Relaxed structures from a DFT study of interstitial H in amorphous In-Ga oxide (In:Ga = 1:5)

They can include metastable forms and reference structures, such as a clean host or a free molecule. Learned potentials proposed many of the starting structures, and made any amorphous part.

A periodic cell (Ga60HIn12O108, charge -1), relaxed in r2SCAN:
181
Lattice="13.0556 0 0 0 13.0556 0 0 0 13.0556" pbc="T T T"
In 7.868 7.764 0.073
O 7.923 1.094 0.177
O 9.295 11.774 0.203
O 11.638 5.088 0.327
O 9.516 6.464 0.519
Ga 11.32 7.041 0.464
O 11.181 9.011 0.502
Ga 0.373 4.662 0.623
O 0.236 2.771 0.749
In 1.954 7.692 0.694
Ga 4.628 9.182 0.923
O 4.585 0.643 1.027
O 5.838 3.385 0.979
O 2.086 5.506 0.986
Ga 4.193 2.432 1.108
Ga 5.525 5.18 1.202
O 8.485 9.341 1.257
O 3.901 10.874 1.255
O 9.152 3.733 1.382
O 7.071 6.108 1.399
O 6.561 12.063 1.433
O 12.532 11.142 1.581
O 10.19 0.653 1.737
Ga 1.457 11.011 1.767
Ga 8.682 5.441 1.859
O 3.59 8.069 1.965
O 1.065 9.166 2.113
Ga 12.175 9.284 2.068
Ga 4.845 12.202 2.12
In 8.515 12.176 2.192
O 0.088 0.571 2.304
O 11.749 7.315 2.294
O 3.1 3.136 2.357
Ga 11.589 12.58 2.514
Ga 0.197 2.438 2.584
O 6.075 8.523 2.622
O 0.498 4.414 2.712
Ga 2.638 4.967 2.717
O 4.511 5.591 2.67
In 9.405 2.271 2.863
Ga 7.778 9.175 2.94
O 10.266 11.327 3.047
Ga 4.764 7.365 3.193
O 2.04 11.846 3.276
O 11.486 2.676 3.381
O 9.343 5.878 3.514
O 8.257 0.736 3.684
Ga 10.567 7.297 3.674
O 7.665 10.857 3.66
O 7.712 3.682 3.818
O 1.481 6.724 3.772
O 9.366 8.684 3.886
O 4.767 11.869 3.922
Ga 0.895 0.125 4.029
O 1.399 1.944 4.048
O 12.096 9.358 3.979
Ga 0.153 5.56 4.157
O 4.851 2.094 4.322
Ga 3.116 2.662 4.366
In 1.098 8.654 4.406
O 12.183 12.638 4.434
Ga 10.44 10.161 4.47
O 2.826 4.52 4.561
Ga 6.206 3.146 4.815
Ga 6.237 11.049 4.768
Ga 8.732 4.801 4.882
O 11.706 6.457 4.881
O 4.186 7.231 4.948
Ga 3.185 11.534 4.932
Ga 11.795 3.032 5.125
O 2.823 9.684 5.068
O 5.987 9.392 5.363
Ga 8.072 0.527 5.468
O 10.012 3.563 5.477
O 0.048 4.267 5.561
O 5.565 4.728 5.592
O 1.86 12.687 5.625
Ga 3.834 5.571 5.768
Ga 4.346 8.867 5.839
O 6.911 12.28 5.99
Ga 11.327 12.841 6.044
O 7.46 2.244 6.14
O 10.381 11.12 6.05
O 12.255 1.649 6.247
O 9.716 0.798 6.316
O 8.147 5.593 6.389
O 0.372 8.256 6.434
O 10.283 8.474 6.415
O 2.734 2.668 6.496
Ga 11.805 7.418 6.498
O 4.218 11.589 6.584
Ga 1.413 3.921 6.792
Ga 9.434 2.574 6.947
O 2.301 5.495 7.003
Ga 6.379 5.452 7.157
Ga 1.263 12.358 7.302
O 5.131 1.286 7.364
Ga 5.7 12.584 7.39
O 4.636 6.278 7.504
O 12.489 12.332 7.462
Ga 10.29 10.043 7.613
H 10.874 3.321 7.704
In 9.044 7.075 7.74
O 4.418 9.019 7.682
O 11.107 6.359 7.808
Ga 3.425 1.7 7.888
O 1.876 10.748 7.917
Ga 6.822 2.116 7.965
Ga 12.153 2.322 7.958
O 6.061 3.844 8.145
O 6.971 6.899 8.253
Ga 3.706 10.653 8.296
O 7.293 0.346 8.422
O 0.583 3.314 8.387
In 0.781 9.036 8.362
O 2.002 0.586 8.459
O 8.606 2.725 8.57
Ga 3.063 6.194 8.561
O 9.044 9.053 8.619
O 11.801 9.576 8.641
Ga 5.571 7.991 8.708
O 10.048 11.747 8.753
O 5.071 11.792 8.938
O 2.303 7.781 8.971
O 11.4 1.226 9.18
Ga 11.697 12.431 9.182
O 9.237 5.745 9.453
Ga 8.598 12.678 9.517
O 3.997 2.317 9.586
Ga 4.971 3.92 9.621
Ga 11.184 5.848 9.597
O 0.138 5.816 9.682
O 3.432 4.894 9.836
O 6.374 9.26 9.846
Ga 8.193 9.514 10.139
Ga 1.336 0.522 10.232
In 9.97 2.52 10.237
Ga 0.235 3.958 10.206
O 11.395 4.037 10.161
O 4.553 7.379 10.172
O 3.456 10.173 10.173
O 0.119 12.18 10.271
Ga 11.616 9.032 10.439
Ga 5.901 11.004 10.352
O 7.75 11.317 10.385
Ga 7.915 5.242 10.569
O 0.451 8.831 10.555
Ga 2.98 8.42 10.682
O 6.382 4.109 10.792
O 9.241 0.686 10.872
O 0.489 2.034 10.897
O 11.326 7.255 10.894
Ga 0.379 6.973 11.126
O 2.849 0.136 11.212
Ga 4.029 1.526 11.28
O 7.224 6.68 11.416
O 11.068 10.504 11.373
O 5.813 1.289 11.626
O 2.231 6.925 11.588
O 8.808 3.96 11.67
Ga 5.47 7.098 11.706
O 8.909 8.947 11.685
O 0.911 4.513 11.84
In 2.937 4.916 11.969
O 5.382 11.655 11.963
In 3.32 11.226 12.078
In 12.648 11.392 12.327
O 10.749 2.38 12.359
In 7.076 2.824 12.402
O 3.545 2.89 12.441
Ga 12.54 1.781 12.467
O 3.2 9.072 12.543
O 11.746 0.145 12.584
O 4.688 5.788 12.726
Ga 9.79 0.475 12.777
O 5.876 8.511 12.822
Ga 6.293 0.005 12.94
Ga 10.231 4.045 12.94
Ga 9.762 10.055 12.915
O 0.068 7.146 12.982
O 1.508 11.423 13.029

A periodic cell (Ga60HIn12O108, charge -1), relaxed in HSE06:
181
Lattice="13.0556 0 0 0 13.0556 0 0 0 13.0556" pbc="T T T"
O 7.898 1.088 0.138
In 7.842 7.763 0.14
O 9.297 11.76 0.22
O 11.632 5.098 0.318
Ga 11.334 7.049 0.515
Ga 0.364 4.663 0.626
O 9.533 6.519 0.601
O 11.188 9.006 0.558
In 1.964 7.666 0.731
O 0.209 2.778 0.757
Ga 4.489 9.237 0.76
O 5.795 3.344 0.945
O 4.557 0.634 1.006
O 2.08 5.514 0.998
Ga 4.157 2.415 1.08
Ga 5.499 5.141 1.156
O 7.109 5.927 1.167
O 3.839 10.908 1.226
O 8.488 9.34 1.304
O 9.209 3.732 1.428
O 6.538 12.078 1.426
O 12.561 11.148 1.574
O 10.176 0.646 1.725
Ga 1.508 11.016 1.73
Ga 8.682 5.432 1.869
O 3.717 8.096 1.958
O 1.12 9.171 2.063
Ga 12.24 9.29 2.071
Ga 4.819 12.205 2.102
In 8.501 12.138 2.189
O 0.076 0.583 2.303
O 3.087 3.113 2.345
O 11.802 7.318 2.334
Ga 11.591 12.584 2.493
Ga 0.186 2.444 2.593
O 4.512 5.569 2.629
O 0.492 4.418 2.712
Ga 2.664 4.936 2.698
O 6.476 8.013 2.83
In 9.419 2.246 2.863
Ga 7.881 9.108 3.031
O 10.275 11.346 3.051
Ga 4.865 7.321 3.193
O 2.043 11.853 3.259
O 11.48 2.673 3.396
O 9.315 5.895 3.528
O 7.641 10.822 3.635
O 8.263 0.722 3.671
Ga 10.586 7.262 3.675
O 7.707 3.682 3.832
O 1.472 6.753 3.787
O 9.5 8.714 3.925
O 4.752 11.867 3.9
Ga 0.891 0.117 4.011
O 1.397 1.935 4.04
O 12.207 9.43 3.974
Ga 0.172 5.566 4.158
O 4.837 2.104 4.337
Ga 3.102 2.658 4.371
O 12.179 12.647 4.429
O 2.831 4.52 4.54
In 1.103 8.651 4.456
Ga 10.549 10.2 4.463
Ga 6.228 11.064 4.748
Ga 6.197 3.153 4.812
Ga 8.714 4.807 4.894
O 11.717 6.452 4.896
O 4.17 7.223 4.922
Ga 3.18 11.532 4.924
Ga 11.78 3.051 5.133
O 2.808 9.688 5.087
O 5.933 9.414 5.311
Ga 8.064 0.53 5.453
O 10.001 3.575 5.489
O 0.053 4.265 5.554
O 5.561 4.728 5.594
O 1.849 12.674 5.61
Ga 3.833 5.571 5.752
Ga 4.331 8.845 5.825
O 6.897 12.289 5.973
Ga 11.334 12.85 6.041
O 7.455 2.234 6.135
O 10.435 11.101 6.065
O 9.71 0.79 6.298
O 12.229 1.668 6.252
O 8.142 5.6 6.402
O 2.719 2.669 6.495
Ga 11.789 7.388 6.525
O 0.349 8.238 6.462
O 10.273 8.446 6.485
O 4.206 11.608 6.581
Ga 1.401 3.92 6.799
Ga 9.432 2.558 6.939
O 2.307 5.481 6.992
Ga 6.377 5.465 7.152
Ga 1.267 12.365 7.291
O 5.129 1.287 7.384
Ga 5.692 12.588 7.383
O 4.633 6.275 7.486
O 12.498 12.365 7.46
Ga 10.297 10.028 7.633
H 10.863 3.349 7.703
O 4.426 9.021 7.668
O 11.092 6.323 7.823
In 9.036 7.076 7.774
Ga 3.422 1.713 7.884
O 1.87 10.75 7.902
Ga 6.827 2.114 7.958
Ga 12.135 2.343 7.958
O 6.083 3.851 8.147
O 6.956 6.932 8.229
Ga 3.702 10.649 8.274
O 7.289 0.34 8.419
O 1.997 0.598 8.447
O 0.568 3.323 8.391
In 0.783 9.044 8.357
Ga 3.071 6.194 8.536
O 8.615 2.701 8.564
Ga 5.577 8.022 8.724
O 9.066 9.051 8.675
O 11.82 9.603 8.656
O 10.05 11.752 8.756
O 2.297 7.771 8.947
O 5.072 11.773 8.925
O 11.388 1.241 9.172
Ga 11.692 12.451 9.165
O 9.223 5.76 9.487
Ga 8.6 12.682 9.513
O 3.992 2.354 9.57
Ga 4.991 3.94 9.614
Ga 11.173 5.852 9.613
O 0.124 5.807 9.713
O 3.465 4.926 9.831
O 6.381 9.287 9.854
O 3.402 10.174 10.148
Ga 1.305 0.547 10.209
In 9.962 2.522 10.239
Ga 0.21 3.96 10.22
O 11.376 4.037 10.16
O 4.551 7.426 10.186
Ga 8.198 9.515 10.183
Ga 5.92 11.03 10.346
O 0.096 12.207 10.272
Ga 11.642 9.043 10.441
O 7.757 11.329 10.397
O 0.475 8.819 10.538
Ga 7.92 5.269 10.627
Ga 2.936 8.415 10.654
O 6.389 4.125 10.8
O 9.248 0.688 10.865
O 0.462 2.043 10.899
O 11.336 7.274 10.88
Ga 0.366 6.976 11.142
O 2.829 0.175 11.169
Ga 4.013 1.557 11.255
O 7.223 6.735 11.412
O 11.087 10.47 11.421
O 5.785 1.294 11.617
O 2.223 6.929 11.597
O 8.798 3.968 11.707
Ga 5.469 7.102 11.711
O 8.871 8.958 11.746
O 0.912 4.502 11.85
In 2.922 4.926 11.94
O 5.339 11.652 11.948
In 3.264 11.278 11.983
O 10.741 2.384 12.348
In 12.633 11.419 12.344
In 7.058 2.821 12.392
O 3.51 2.898 12.424
Ga 12.523 1.787 12.473
O 3.111 9.103 12.514
O 11.728 0.156 12.592
O 4.662 5.784 12.696
Ga 9.767 0.461 12.775
Ga 6.258 0.014 12.934
O 5.846 8.506 12.867
Ga 10.236 4.03 12.961
O 0.072 7.147 12.995
Ga 9.76 10.029 12.97
O 1.5 11.47 12.997

A periodic cell (Ga60HIn12O108, charge -1), relaxed in r2SCAN:
181
Lattice="13.0556 0 0 0 13.0556 0 0 0 13.0556" pbc="T T T"
In 7.876 7.772 0.048
O 7.964 1.051 0.085
O 9.371 11.802 0.23
O 11.642 5.076 0.314
Ga 11.324 7.034 0.431
O 9.525 6.484 0.489
O 11.21 9.023 0.469
Ga 0.381 4.657 0.627
In 1.967 7.685 0.699
O 0.195 2.778 0.826
O 5.85 3.354 0.949
Ga 4.649 9.173 0.917
O 4.588 0.622 0.996
O 2.113 5.497 0.972
Ga 4.206 2.408 1.093
Ga 5.552 5.148 1.183
O 8.497 9.357 1.228
O 3.934 10.868 1.24
O 7.084 6.094 1.321
O 9.239 3.712 1.433
O 6.591 12.076 1.411
O 12.514 11.153 1.61
O 10.232 0.726 1.779
Ga 8.69 5.425 1.789
Ga 1.422 11.026 1.773
O 3.599 8.069 1.957
O 1.062 9.174 2.099
Ga 12.184 9.267 2.051
Ga 4.872 12.201 2.099
In 8.532 12.26 2.18
O 11.731 7.316 2.279
O 0.093 0.6 2.365
O 3.122 3.096 2.354
Ga 11.597 12.618 2.521
O 4.543 5.58 2.649
O 6.077 8.522 2.584
Ga 0.205 2.481 2.692
O 0.556 4.45 2.714
Ga 2.699 4.908 2.668
Ga 7.769 9.197 2.897
In 9.539 2.333 3.009
O 10.258 11.414 3.109
Ga 4.77 7.358 3.175
O 2.02 11.83 3.292
O 9.245 5.914 3.467
O 8.219 0.822 3.63
O 11.597 2.741 3.61
Ga 10.539 7.239 3.647
O 7.678 10.876 3.629
O 7.406 3.829 3.703
O 1.517 6.825 3.777
O 9.35 8.655 3.839
O 4.779 11.861 3.9
O 12.084 9.364 3.966
Ga 0.905 0.134 4.06
O 1.416 1.945 4.102
Ga 0.262 5.613 4.144
O 4.786 2.018 4.372
Ga 3.095 2.666 4.434
In 1.093 8.72 4.418
Ga 10.395 10.108 4.393
O 2.838 4.545 4.53
O 12.173 12.743 4.514
Ga 6.25 11.044 4.748
Ga 6.106 3.128 4.805
Ga 8.435 4.886 4.77
O 11.676 6.349 4.85
O 4.229 7.234 4.939
Ga 3.206 11.54 4.925
O 9.684 3.535 5.122
O 2.839 9.693 5.076
Ga 11.591 3.554 5.253
O 6.005 9.385 5.334
Ga 8.044 0.525 5.399
O 0.164 4.36 5.564
O 1.877 12.679 5.636
O 5.494 4.683 5.674
Ga 3.83 5.593 5.757
Ga 4.367 8.871 5.836
O 10.281 10.966 6.024
O 6.917 12.275 5.971
Ga 11.19 12.582 6.024
O 7.433 2.214 6.083
O 9.759 0.748 6.168
O 8.068 5.639 6.356
O 0.335 8.24 6.42
O 10.252 8.368 6.413
O 2.764 2.721 6.528
Ga 11.796 7.345 6.475
H 0.231 1.48 6.557
O 4.229 11.589 6.573
Ga 9.474 2.548 6.785
Ga 1.454 3.986 6.866
O 11.244 3.078 7.007
O 2.354 5.554 7.014
Ga 6.358 5.444 7.202
Ga 1.243 12.344 7.296
O 5.138 1.294 7.372
O 12.445 12.267 7.404
Ga 5.7 12.594 7.375
O 4.673 6.35 7.529
Ga 10.27 9.933 7.611
O 4.439 9.037 7.675
Ga 12.57 2.058 7.806
O 11.121 6.298 7.801
In 9.043 7.01 7.752
Ga 3.427 1.698 7.899
Ga 6.877 2.115 7.927
O 1.863 10.731 7.904
O 6.112 3.825 8.18
O 6.993 6.852 8.339
Ga 3.701 10.657 8.291
O 7.31 0.346 8.403
O 8.712 2.692 8.444
In 0.769 9.012 8.357
O 2.004 0.556 8.47
O 0.717 3.337 8.466
Ga 3.116 6.224 8.593
O 9.026 9 8.625
O 11.784 9.523 8.635
Ga 5.578 7.971 8.695
O 10.047 11.727 8.679
O 5.068 11.804 8.925
O 2.309 7.796 8.979
O 11.534 1.228 9.055
Ga 11.682 12.418 9.16
O 9.264 5.699 9.459
Ga 8.612 12.658 9.481
O 3.991 2.306 9.597
Ga 4.996 3.885 9.639
Ga 11.205 5.829 9.601
O 0.146 5.824 9.7
O 3.474 4.893 9.835
O 6.369 9.261 9.828
In 10.077 2.485 10.109
Ga 8.18 9.503 10.134
Ga 0.249 3.948 10.211
O 11.42 4.037 10.185
O 4.551 7.386 10.172
O 3.461 10.185 10.172
O 0.107 12.155 10.245
Ga 1.335 0.493 10.252
Ga 5.895 11.001 10.329
Ga 11.601 9.017 10.447
O 7.753 11.317 10.367
Ga 7.941 5.229 10.587
O 0.437 8.838 10.563
Ga 2.989 8.431 10.69
O 9.377 0.65 10.784
O 6.402 4.101 10.808
O 0.507 2 10.936
O 11.32 7.244 10.911
Ga 0.389 6.981 11.132
O 2.855 0.111 11.219
Ga 4.03 1.507 11.284
O 11.057 10.516 11.343
O 7.239 6.688 11.39
O 5.819 1.276 11.605
O 2.238 6.922 11.585
O 8.828 3.941 11.686
Ga 5.481 7.076 11.695
O 8.921 8.963 11.674
O 0.926 4.477 11.851
In 2.946 4.907 11.959
O 5.398 11.635 11.95
In 3.331 11.219 12.096
O 10.777 2.335 12.322
In 12.65 11.366 12.311
In 7.1 2.801 12.383
O 3.544 2.875 12.436
Ga 12.581 1.768 12.515
O 3.199 9.071 12.542
O 11.796 0.128 12.639
Ga 9.843 0.499 12.747
O 4.699 5.77 12.715
O 5.881 8.506 12.797
Ga 10.263 3.985 12.929
Ga 9.771 10.071 12.908
Ga 6.318 13.037 12.897
O 0.082 7.128 12.991
O 1.501 11.419 13.035

A periodic cell (Ga60HIn12O108, charge -1), relaxed in HSE06:
181
Lattice="13.0556 0 0 0 13.0556 0 0 0 13.0556" pbc="T T T"
O 7.96 1.05 0.046
In 7.874 7.762 0.061
O 9.375 11.792 0.242
O 11.647 5.074 0.309
O 9.53 6.484 0.521
Ga 11.327 7.026 0.467
O 11.186 9.001 0.517
Ga 0.382 4.646 0.625
In 1.959 7.681 0.699
O 0.186 2.773 0.829
O 5.842 3.349 0.929
Ga 4.605 9.173 0.864
O 4.587 0.621 0.996
O 2.099 5.501 0.975
Ga 4.204 2.403 1.08
Ga 5.548 5.141 1.167
O 8.49 9.339 1.241
O 3.949 10.874 1.211
O 7.092 6.057 1.286
O 6.597 12.106 1.412
O 9.274 3.716 1.472
O 12.513 11.15 1.599
O 10.23 0.713 1.772
Ga 8.687 5.417 1.807
Ga 1.412 11.025 1.762
O 3.614 8.065 1.939
O 1.07 9.174 2.079
Ga 12.203 9.258 2.055
Ga 4.876 12.195 2.088
In 8.534 12.249 2.184
O 3.13 3.089 2.347
O 11.748 7.303 2.306
O 0.087 0.597 2.364
Ga 11.597 12.612 2.513
O 4.536 5.579 2.626
O 6.134 8.447 2.632
Ga 0.209 2.475 2.692
O 0.556 4.446 2.717
Ga 2.707 4.89 2.654
Ga 7.786 9.177 2.918
In 9.573 2.31 3.003
O 10.259 11.419 3.115
Ga 4.778 7.348 3.167
O 2.015 11.825 3.278
O 9.228 5.926 3.482
O 8.244 0.824 3.625
O 11.605 2.732 3.612
O 7.67 10.868 3.618
O 7.389 3.854 3.723
Ga 10.54 7.226 3.655
O 1.499 6.842 3.804
O 9.384 8.662 3.847
O 4.772 11.848 3.886
Ga 0.903 0.125 4.049
O 12.117 9.387 3.963
O 1.425 1.933 4.087
Ga 0.261 5.613 4.141
O 4.78 2.035 4.388
Ga 3.089 2.669 4.437
In 1.083 8.719 4.448
Ga 10.424 10.114 4.39
O 2.842 4.548 4.518
O 12.171 12.745 4.508
Ga 6.248 11.049 4.739
Ga 6.096 3.147 4.81
Ga 8.44 4.882 4.785
O 11.678 6.35 4.859
O 4.226 7.237 4.931
Ga 3.203 11.533 4.918
O 9.69 3.53 5.119
O 2.829 9.69 5.08
Ga 11.597 3.542 5.251
Ga 8.039 0.535 5.39
O 5.992 9.409 5.354
O 0.162 4.359 5.561
O 1.868 12.663 5.622
O 5.484 4.689 5.69
Ga 3.827 5.599 5.75
Ga 4.362 8.869 5.832
O 10.312 10.952 6.028
O 6.901 12.294 5.953
Ga 11.192 12.581 6.016
O 7.434 2.216 6.082
O 9.754 0.738 6.162
O 8.072 5.633 6.37
O 0.318 8.238 6.439
O 10.245 8.358 6.437
O 2.753 2.72 6.529
Ga 11.784 7.336 6.487
H 0.255 1.491 6.56
O 4.215 11.601 6.571
Ga 9.48 2.536 6.779
Ga 1.449 3.987 6.866
O 11.248 3.056 6.991
O 2.367 5.542 7.014
Ga 6.358 5.453 7.205
Ga 1.248 12.35 7.287
O 5.136 1.296 7.392
O 12.45 12.295 7.394
Ga 5.69 12.598 7.364
O 4.675 6.358 7.53
Ga 10.278 9.924 7.617
O 4.427 9.036 7.671
Ga 12.578 2.064 7.808
O 11.109 6.293 7.81
In 9.037 7.01 7.766
Ga 3.425 1.708 7.9
Ga 6.886 2.115 7.921
O 1.857 10.737 7.902
O 6.127 3.828 8.184
O 6.988 6.881 8.312
Ga 3.697 10.655 8.286
O 7.311 0.346 8.398
O 8.726 2.676 8.439
In 0.776 9.017 8.354
O 2.001 0.562 8.466
O 0.71 3.35 8.469
Ga 3.125 6.225 8.586
O 9.046 8.997 8.649
O 11.798 9.54 8.636
Ga 5.577 7.989 8.697
O 10.056 11.731 8.68
O 5.074 11.788 8.909
O 2.303 7.786 8.975
O 11.541 1.235 9.051
Ga 11.686 12.431 9.142
O 9.253 5.705 9.472
Ga 8.618 12.662 9.469
O 3.984 2.326 9.594
Ga 5.009 3.89 9.638
Ga 11.196 5.831 9.607
O 0.132 5.815 9.721
O 3.504 4.914 9.841
O 6.374 9.277 9.824
In 10.087 2.476 10.102
Ga 8.183 9.505 10.144
Ga 1.326 0.5 10.246
Ga 0.234 3.95 10.217
O 11.407 4.033 10.179
O 4.554 7.412 10.178
O 3.431 10.19 10.166
O 0.094 12.171 10.244
Ga 5.913 11.019 10.319
Ga 11.619 9.022 10.44
O 7.763 11.322 10.355
O 0.449 8.829 10.542
Ga 7.951 5.23 10.618
Ga 2.976 8.431 10.68
O 9.389 0.65 10.771
O 6.415 4.095 10.804
O 0.494 1.998 10.937
O 11.322 7.257 10.889
Ga 0.38 6.987 11.133
O 2.846 0.124 11.211
Ga 4.016 1.521 11.277
O 7.237 6.69 11.399
O 11.085 10.485 11.387
O 5.799 1.284 11.609
O 2.231 6.926 11.59
O 8.817 3.95 11.725
Ga 5.48 7.072 11.695
O 8.899 8.974 11.696
O 0.935 4.461 11.854
O 5.389 11.647 11.932
In 2.94 4.914 11.95
In 3.322 11.23 12.072
O 10.771 2.341 12.319
In 12.651 11.394 12.312
In 7.09 2.796 12.373
O 3.535 2.881 12.433
Ga 12.569 1.775 12.513
O 3.18 9.078 12.531
O 11.787 0.137 12.636
Ga 9.832 0.487 12.739
O 4.695 5.758 12.7
O 5.874 8.485 12.815
Ga 10.262 3.981 12.947
Ga 9.769 10.055 12.933
Ga 6.305 13.045 12.894
O 0.075 7.143 12.987
O 1.501 11.418 13.025
